Crystal record: CsBa2PI2 (P-6m2)

This crystal was built from CsBa2PBr2 (P-6m2; itself a randomly generated crystal) by replacing Br by I.

How was it computed?
LDA: plane-wave DFT (VASP), gave the structure
G0W0@LDA: many-body GW (ABINIT), at the LDA geometry
SevenNet-l3i5: machine-learned potential, relaxed for itself

Computing times, on virtual CPUs of a shared server
Method | k-points | One run
LDA (VASP) | 7×7×2 | not given
LAK (VASP) | 7×7×2 | not given
PBE0 (Quantum ESPRESSO) | 4×4×1 | 3.6 min on 6 CPUs
G0W0@LDA (ABINIT) | 3×3×1 | not given
SevenNet-l3i5 | n/a | under 1 s on 1 CPU
One run is the wall time to compute the 6-atom cell from scratch, at fixed geometry with those k-points, plus any analysis of its bands, orbitals and charges, which differs between methods.

The G0W0@LDA gap is rough, as its k-mesh is coarse. Spin-orbit coupling is left out of the properties listed below, though the crystal holds I. The formation energy's elemental references include the I2 molecule and orthorhombic P.

Where are the atoms?
The crystal is hexagonal (P-6m2). Its primitive cell in extended XYZ format, in Å:
6
Lattice="4.5717 0 0 -2.2859 3.9592 0 0 0 13.4216" pbc="T T T"
P 0 0 0
I 2.286 1.32 9.249
I 2.286 1.32 4.173
Cs 0 2.639 6.711
Ba 0 2.639 11.703
Ba 0 2.639 1.719

Cs has 6 I at 3.66 Å.

What does the calculation predict?
Band gap (eV): LDA gives 0.95, G0W0@LDA gives 2.04
Formation energy (eV/atom): LDA gives −1.591, SevenNet-l3i5 gives −1.504
Volume per atom (Å³): LDA gives 40.49, SevenNet-l3i5 gives 46.05
Bulk modulus (GPa): LDA gives 26, SevenNet-l3i5 gives 18
Harmonic-mean electron mass (m_e): LDA gives 0.379
Harmonic-mean hole mass (m_e): LDA gives 1.90

In LDA the gap is indirect; the valence edge is mainly P p. In Quantum ESPRESSO, LDA gives a harmonic-mean hole mass of 2.11 m_e. LAK in the program VASP disagrees on the harmonic-mean hole mass, giving 3.35 m_e.

What is known of its stability?
At 0 K, LDA finds no imaginary vibration at the zone centre.